Relaxed structures from a DFT study of interstitial H near the interface of HfO2/SiO2 on Si(110)

They can include metastable forms and reference structures, such as a clean host or a free molecule. Learned potentials proposed many of the starting structures, and made any amorphous part.

A periodic cell (H8Hf68O260Si244), relaxed in HSE06:
580
Lattice="10.8885 11.549 0 -10.8885 11.549 0 -0.6497 0.8591 35.8661" pbc="T T T"
Si 2.398 5.856 0.187
Si 2.398 17.405 0.187
Si -2.869 5.999 0.298
Si 1.174 7.909 0.331
Si -4.176 7.975 0.274
Si 6.712 7.975 0.274
Si -8.343 9.861 0.255
Si 2.546 9.861 0.255
Si -2.986 10.039 0.346
Si 7.902 10.039 0.346
Si -2.869 17.548 0.298
Si 1.174 19.458 0.331
Si -4.124 15.512 0.367
Si 6.765 15.511 0.367
Si -4.388 11.931 0.533
Si 6.5 11.931 0.533
Si -2.78 13.598 0.53
Si 8.108 13.598 0.53
Si -8.299 13.686 0.479
Si 2.59 13.686 0.479
Si 1.111 3.942 0.553
Si -9.653 11.774 0.569
Si 1.236 11.774 0.569
Si 1.112 15.491 0.553
Si 3.927 5.963 2.091
Si 3.927 17.512 2.091
Si -5.583 7.907 2.193
Si 5.305 7.907 2.193
Si -7.001 9.798 2.23
Si 3.888 9.798 2.23
Si -1.55 5.98 2.287
Si -0.168 7.918 2.293
Si -1.559 9.854 2.274
Si -5.537 15.617 2.284
Si 5.351 15.617 2.284
Si -1.55 17.529 2.287
Si -0.168 19.467 2.293
Si -1.559 21.403 2.274
Si -1.448 2.098 2.43
Si -5.709 11.754 2.408
Si 5.179 11.754 2.408
Si -1.448 13.647 2.43
Si -6.957 13.727 2.387
Si 3.932 13.727 2.387
Si -0.12 0.17 2.459
Si -0.194 4.056 2.457
Si -0.121 11.719 2.459
Si -0.194 15.605 2.457
Si 2.59 5.988 4.119
Si 2.59 17.537 4.119
Si -2.882 5.997 4.217
Si -4.271 7.894 4.168
Si 1.188 7.892 4.215
Si 6.617 7.894 4.168
Si -8.321 9.794 4.203
Si -2.895 9.809 4.213
Si 2.567 9.794 4.203
Si 7.993 9.809 4.213
Si -4.249 11.734 4.246
Si 6.64 11.734 4.246
Si -4.229 15.621 4.233
Si 6.66 15.621 4.233
Si -2.882 17.545 4.217
Si 1.189 19.441 4.215
Si 1.207 4.09 4.313
Si -9.641 11.734 4.311
Si 1.247 11.734 4.311
Si -8.348 13.707 4.273
Si -2.906 13.669 4.263
Si 2.54 13.707 4.273
Si 7.983 13.669 4.263
Si 1.207 15.639 4.313
Si -1.53 5.988 6.143
Si 3.913 5.979 6.096
Si -5.61 7.891 6.1
Si 5.278 7.891 6.1
Si -6.954 9.813 6.129
Si -1.531 9.81 6.144
Si 3.935 9.813 6.129
Si -5.611 11.748 6.149
Si 5.278 11.748 6.149
Si -5.605 15.612 6.137
Si 5.284 15.612 6.137
Si -1.53 17.537 6.143
Si 3.914 17.528 6.096
Si -1.531 21.359 6.144
Si -1.523 2.129 6.181
Si -0.168 4.068 6.222
Si -0.151 7.894 6.152
Si -0.17 11.742 6.162
Si 10.718 11.742 6.162
Si -6.955 13.685 6.158
Si -1.523 13.678 6.181
Si 3.933 13.685 6.158
Si -0.168 15.617 6.222
Si -0.151 19.443 6.152
Si -2.903 5.984 8.043
Si -4.281 7.89 8.03
Si 6.608 7.89 8.03
Si -9.663 11.745 8.028
Si 1.225 11.745 8.028
Si -2.903 17.533 8.043
Si 1.208 4.051 8.14
Si 2.576 5.966 8.065
Si 1.228 7.904 8.06
Si -8.307 9.824 8.064
Si -2.916 9.809 8.061
Si 2.582 9.824 8.064
Si 7.972 9.809 8.061
Si -4.258 11.753 8.065
Si 6.631 11.753 8.065
Si -8.317 13.682 8.073
Si -2.891 13.68 8.105
Si 2.571 13.682 8.073
Si 7.998 13.68 8.106
Si -4.253 15.601 8.061
Si 1.208 15.6 8.14
Si 6.635 15.601 8.061
Si 2.576 17.515 8.065
Si 1.228 19.453 8.06
Si -1.475 5.998 9.902
Si -5.645 7.887 9.95
Si 5.244 7.887 9.95
Si -0.193 11.73 9.864
Si -1.475 17.547 9.902
Si -0.194 23.279 9.864
Si -1.486 2.124 10.012
Si 3.912 5.933 10.028
Si -0.14 7.919 9.964
Si -6.981 9.827 10.027
Si -1.538 9.817 9.969
Si 3.907 9.827 10.027
Si -5.625 11.754 9.974
Si 5.264 11.754 9.974
Si -6.998 13.687 10.021
Si -1.486 13.673 10.012
Si 3.89 13.687 10.021
Si -5.585 15.578 10.001
Si 5.303 15.578 10.001
Si 3.912 17.482 10.028
Si -0.14 19.468 9.964
Si -1.538 21.366 9.969
Si -0.164 4.073 10.068
Si -0.164 15.622 10.068
Si -9.77 11.732 11.747
Si 1.119 11.732 11.747
Si -2.805 6 11.789
Si -4.188 7.88 11.774
Si 6.7 7.88 11.774
Si -4.223 11.77 11.846
Si 6.665 11.77 11.846
Si -8.524 13.718 11.847
Si 2.364 13.718 11.847
Si -4.036 15.574 11.795
Si 6.852 15.574 11.795
Si -2.805 17.549 11.789
Si 1.239 7.866 11.871
Si -2.859 9.825 11.928
Si 8.029 9.825 11.928
Si 1.239 19.415 11.871
Si 2.541 5.939 11.982
Si -8.374 9.843 11.96
Si 2.514 9.843 11.96
Si -2.787 13.608 11.972
Si 8.101 13.608 11.972
Si 2.541 17.488 11.982
Si 1.026 4.069 12.122
Si 1.026 15.618 12.122
Si -5.518 15.652 13.519
Si 5.371 15.652 13.519
Si -5.74 11.983 13.596
Si 5.148 11.983 13.596
Si -7.053 13.894 13.59
Si 3.836 13.894 13.59
Si -5.51 8.008 13.671
Si 5.379 8.008 13.671
Si -6.797 9.922 13.732
Si 4.092 9.922 13.732
Si -0.14 11.712 13.692
Si -0.14 23.261 13.692
Si -1.614 5.992 13.791
Si 4.069 6.006 13.791
Si -0.086 7.78 13.774
Si -1.406 9.687 13.827
Si -1.614 17.541 13.791
Si 4.069 17.555 13.791
Si -0.086 19.329 13.774
Si -1.405 21.236 13.827
Si -1.675 1.897 14.101
Si -0.453 3.989 14.138
Si -1.674 13.446 14.101
Si -0.453 15.538 14.138
O -9.668 11.863 14.664
O 1.22 11.863 14.664
H -5.022 12.231 14.847
H 5.867 12.231 14.847
H -2.603 6.202 14.884
H -2.603 17.751 14.884
O -4.544 8.338 14.956
O 6.345 8.338 14.956
O -7.595 14.334 15.117
O 3.294 14.334 15.117
O 0.82 7.794 15.179
O -5.256 15.509 15.187
O 5.632 15.509 15.187
O 0.82 19.343 15.179
O 3.51 5.477 15.281
O -2.147 9.333 15.263
O 3.51 17.026 15.281
O -2.147 20.882 15.263
O -7.044 9.703 15.357
O 3.844 9.703 15.357
O -2.645 13.024 15.393
O 8.244 13.024 15.393
O 0.233 4.227 15.647
O 0.233 15.776 15.647
Si -6.778 15.584 15.834
Si 4.11 15.584 15.834
Si -3.621 9.232 15.926
Si 7.268 9.232 15.926
O -4.04 10.793 16.107
O 6.848 10.793 16.107
Si -9.645 11.529 16.231
Si 1.244 11.529 16.231
O 0.422 10.145 16.363
O 0.422 21.694 16.363
Si 0.911 8.616 16.556
Si -3.269 12.135 16.621
Si 7.619 12.135 16.621
Si 0.911 20.165 16.556
Si -7.457 9.901 16.883
Si 3.432 9.901 16.883
O -8.202 11.341 16.917
O 2.687 11.341 16.917
O -10.387 12.686 17.013
O 0.501 12.686 17.013
Si -0.144 4.495 17.184
O 2.405 8.671 17.172
Si -0.144 16.044 17.184
O 2.406 20.22 17.172
O -1.5 5.374 17.348
O -3.703 8.496 17.345
O 7.185 8.496 17.345
O -1.501 16.923 17.348
O -6.84 15.47 17.422
O 4.049 15.47 17.422
O -4.348 12.969 17.522
O 6.541 12.969 17.522
O -2.099 11.652 17.633
O 8.79 11.652 17.633
O -0.06 8.028 17.675
O -0.06 19.577 17.675
O -0.474 3.159 18.022
O 1.041 5.252 17.985
O -0.474 14.708 18.022
O 1.041 16.801 17.985
O -6.378 9.912 18.087
O 4.511 9.912 18.087
Si 0.477 1.926 18.394
Si 0.477 13.475 18.394
O -3.84 5.89 18.639
O -3.841 17.439 18.639
Si -2.252 5.754 18.703
Si -2.252 17.303 18.703
O -8.956 13.862 19.001
O 1.932 13.862 19.001
Si -4.368 13.356 19.103
Si 6.521 13.356 19.103
O -1.908 7.329 19.153
Hf -4.034 7.941 19.174
Si -0.411 8.003 19.228
O -1.908 18.878 19.153
Hf -4.034 19.49 19.174
Si -0.411 19.552 19.228
O -3.582 14.722 19.338
O 7.307 14.722 19.338
Hf -7.236 15.266 19.337
Hf 3.653 15.266 19.337
Hf -1.765 11.136 19.488
Hf 9.123 11.136 19.488
O -0.106 1.015 19.636
Si 1.239 5.54 19.588
Si -6.663 9.487 19.647
Si 4.226 9.487 19.647
O -0.106 12.564 19.636
Si 1.239 17.089 19.588
O -6.113 7.913 19.665
O 4.775 7.913 19.665
O -5.875 13.609 19.744
O 5.014 13.609 19.744
O 2.824 5.566 19.816
O 2.824 17.115 19.816
O -3.167 9.627 19.875
O 7.721 9.627 19.875
O 0.583 6.983 19.977
O -0.512 9.44 19.962
O -3.618 12.169 19.963
O 7.27 12.168 19.963
O 0.583 18.532 19.977
O -0.512 20.989 19.962
O -1.899 4.99 20.085
O -8.15 9.805 20.131
O 2.738 9.805 20.131
O -1.899 16.539 20.085
O 0.566 4.372 20.47
O 0.566 15.921 20.47
O -5.874 16.337 20.498
O 5.014 16.338 20.498
Hf -3.898 4.557 20.72
O -5.647 10.136 20.717
O 5.242 10.136 20.717
Hf -3.898 16.106 20.72
O -4.19 6.727 21.009
O -4.19 18.276 21.009
Hf -9.276 13.011 21.064
Hf 1.613 13.011 21.064
O -7.887 14.497 21.122
O 3.001 14.497 21.122
Hf 4.49 6.649 21.417
Hf 4.49 18.198 21.417
O -1.852 11.292 21.526
O 9.037 11.291 21.526
Hf -3.972 10.768 21.593
Hf 6.917 10.768 21.593
O -7.715 12.033 21.793
O 3.174 12.033 21.793
Hf -0.796 4.664 21.921
Hf -0.796 16.214 21.921
O 3.092 7.971 22.023
O -10.166 11.202 21.984
O 0.722 11.202 21.984
Hf -6.297 13.653 21.973
Hf 4.591 13.653 21.973
O 3.092 19.52 22.023
O -1.345 7.456 22.099
Hf -8.402 10 22.14
Hf 2.486 10 22.14
O -4.5 14.615 22.059
O 6.388 14.615 22.059
O -1.345 19.005 22.099
Hf -0.896 9.439 22.23
Hf -0.896 20.988 22.23
O -2.816 5.034 22.515
O -2.816 16.583 22.515
O -3.098 9.216 22.591
O -5.231 12.008 22.624
O 5.658 12.008 22.624
O -3.098 20.765 22.591
O -1.444 2.886 22.701
O -1.443 14.436 22.701
O 1.012 2.16 22.815
O 3.398 5.582 22.788
Hf -3.155 7.128 22.808
O 1.012 13.709 22.815
O 3.398 17.132 22.788
Hf -3.155 18.677 22.808
O 0.948 8.785 22.94
O 0.948 20.334 22.94
O 0.516 5.556 22.982
O 0.516 17.105 22.982
O -5.283 7.398 23.101
O 5.605 7.398 23.1
Hf -0.751 12.432 23.234
Hf 10.137 12.432 23.234
Hf 1.78 6.98 23.448
Hf 1.781 18.529 23.448
O -7.133 14.444 23.713
O 3.756 14.444 23.713
O -7.106 10.019 23.759
O 3.783 10.019 23.759
Hf -3.315 14.454 23.75
Hf 7.573 14.454 23.75
O -1.095 10.498 23.89
O -2.658 12.529 23.878
O 8.23 12.529 23.879
O -1.095 22.047 23.89
O -4.914 16.231 24.452
O 5.975 16.231 24.452
Hf -6.878 16.39 24.526
Hf 4.01 16.39 24.526
Hf -6.012 8.49 24.62
Hf 4.876 8.49 24.62
O -4.611 10.123 24.631
O 6.277 10.123 24.63
Hf -5.925 11.676 24.573
Hf 4.964 11.676 24.573
O -2.559 6.714 24.75
Hf -8.98 13.848 24.73
Hf 1.909 13.848 24.73
O -2.559 18.263 24.75
O 3.331 7.11 24.83
O -4.837 13.416 24.804
O 6.051 13.416 24.804
O 3.331 18.659 24.83
O -10.692 12.705 25.005
O 0.197 12.706 25.005
O 2.089 4.279 25.263
O -7.761 12.329 25.252
O 3.127 12.329 25.252
O 2.089 15.828 25.263
O 0.689 6.802 25.358
Hf -2.616 10.534 25.407
Hf 8.273 10.534 25.407
O 0.689 18.351 25.358
O -2.943 3.517 25.648
O -2.943 15.066 25.648
Hf -3.745 5.443 26.013
O -5.028 7.084 25.999
O -1.212 9.191 25.985
Hf -3.745 16.992 26.013
O -5.028 18.633 25.999
O -1.212 20.74 25.985
Hf -1.093 7.319 26.114
Hf -1.093 18.868 26.114
O -1.988 12.017 26.466
O 8.901 12.017 26.467
O -6.389 9.226 26.591
O 4.499 9.226 26.591
O -5.649 11.803 26.633
O 5.24 11.803 26.633
O 3.894 5.412 26.652
Hf -4.449 13.893 26.746
Hf 6.439 13.893 26.746
O 3.894 16.961 26.652
Hf 1.755 5.677 26.801
Hf 1.755 17.226 26.801
O -9.288 13.603 26.881
O 1.601 13.604 26.882
Hf -10.985 12.075 27.047
Hf -0.096 12.075 27.047
O -3.532 9.865 27.081
O 7.356 9.865 27.081
O -6.48 14.112 27.21
O 4.408 14.112 27.21
O -2.306 6.131 27.325
O -2.306 17.68 27.325
O -9.155 10.836 27.372
O 1.733 10.836 27.372
Hf -7.642 12.352 27.409
Hf 3.247 12.352 27.409
O -4.658 15.821 27.412
O 6.23 15.821 27.412
Hf -6.435 7.336 27.459
Hf 4.453 7.336 27.459
O 0.145 4.681 27.573
O 2.441 7.541 27.605
O 0.145 16.23 27.573
O 2.441 19.09 27.605
Hf -5.184 10.208 27.913
Hf 5.704 10.208 27.913
O -0.132 7.423 27.98
O -0.132 18.972 27.98
Hf 1.117 9.041 28.271
Hf 1.117 20.59 28.271
Hf -6.49 15.737 28.428
Hf 4.399 15.737 28.428
O -0.423 1.765 28.476
O 2.459 4.557 28.471
O -0.493 10.461 28.486
O -4.053 13.163 28.507
O 6.835 13.163 28.507
O -0.423 13.314 28.476
O 2.459 16.106 28.471
O -0.493 22.01 28.486
Hf 1.037 3.052 28.698
Hf 1.037 14.601 28.698
O -5.555 8.506 28.935
O 5.333 8.506 28.935
Hf -1.12 5.68 28.981
O -6.607 11.438 29.012
O 4.282 11.438 29.012
Hf -1.12 17.229 28.981
O -5.987 17.615 29.03
O 4.901 17.615 29.03
O -8.259 13.385 29.264
O 2.63 13.385 29.264
O -2.633 4.627 29.732
O -2.83 11.294 29.688
O 8.058 11.294 29.688
O -2.633 16.176 29.732
Si -1.361 10.654 29.852
Si -1.36 22.203 29.852
Si -3.573 12.704 29.966
Si 7.315 12.704 29.967
O 0.192 4.344 30.135
O 1.745 8.96 30.075
O 0.192 15.893 30.135
O 1.745 20.508 30.075
O -6.211 14.846 30.326
O 4.677 14.846 30.326
O -1.635 9.189 30.374
O -1.635 20.738 30.374
O -1.164 6.75 30.645
Hf -5.53 7.231 30.635
Hf 5.358 7.231 30.635
Hf -6.787 12.69 30.587
Hf 4.101 12.69 30.587
O -2.557 13.748 30.632
O 8.331 13.748 30.632
O -1.164 18.299 30.645
O -0.451 11.504 30.874
O -4.862 12.458 30.898
O 6.026 12.458 30.898
O -0.451 23.053 30.874
O -3.668 7.585 31.024
O -3.668 19.134 31.024
Si -2.718 3.748 31.073
Si -2.718 15.297 31.073
Si -2.105 7.915 31.215
Si -2.105 19.464 31.215
O -6.899 8.397 31.384
O 3.989 8.397 31.384
Si 2.397 8.492 31.497
Si 2.397 20.041 31.497
O 0.429 2.325 31.653
Si 0.051 3.906 31.707
O 0.429 13.874 31.653
Si 0.05 15.455 31.707
Si -5.696 15.601 31.721
Si 5.192 15.601 31.721
O -6.048 17.149 31.705
O 4.841 17.149 31.705
O 1.792 7.051 31.919
O -4.1 15.455 31.882
O 6.788 15.454 31.882
O 1.792 18.6 31.919
O -1.5 4.089 32.11
O -7.592 11.785 32.129
O 3.297 11.784 32.129
Si -11.103 12.456 32.138
Si -0.215 12.456 32.138
O -1.5 15.637 32.11
O 1.101 4.67 32.663
O 1.996 9.523 32.659
O 1.101 16.218 32.663
O 1.996 21.072 32.659
O -1.91 8.318 32.769
O -6.458 14.669 32.831
O 4.43 14.669 32.831
O -1.91 19.867 32.769
O -1.6 12.662 32.941
O 9.289 12.661 32.941
Si -8.603 11.033 33.141
Si 2.285 11.033 33.141
O -10.02 11.797 33.118
O 0.868 11.797 33.118
Si 1.287 6.203 33.185
Si 1.287 17.752 33.185
O -0.18 6.624 33.681
O -0.179 18.173 33.681
Si -1.311 7.676 34.098
Si -1.311 19.224 34.098
O 2.271 6.416 34.478
Si -1.923 12.701 34.514
Si 8.966 12.701 34.514
Si -6.527 14.619 34.458
Si 4.361 14.619 34.458
O 2.271 17.965 34.478
O -8.141 10.935 34.704
O 2.747 10.935 34.704
O -2.465 6.884 34.903
H -5.725 8.801 34.948
H 5.163 8.801 34.948
O -2.712 11.335 34.908
O 8.176 11.335 34.908
O -2.737 14.042 34.937
O 8.151 14.042 34.937
O -8.068 14.626 34.943
O 2.821 14.626 34.943
O -2.465 18.433 34.903
O -0.632 8.829 35.009
O -5.847 13.252 35.012
O 5.042 13.252 35.012
O -5.766 15.966 34.966
O 5.123 15.966 34.966
O -0.632 20.378 35.009
O -0.508 1.249 35.245
O -0.508 12.798 35.245
H -0.484 4.626 35.283
H -0.484 16.175 35.283
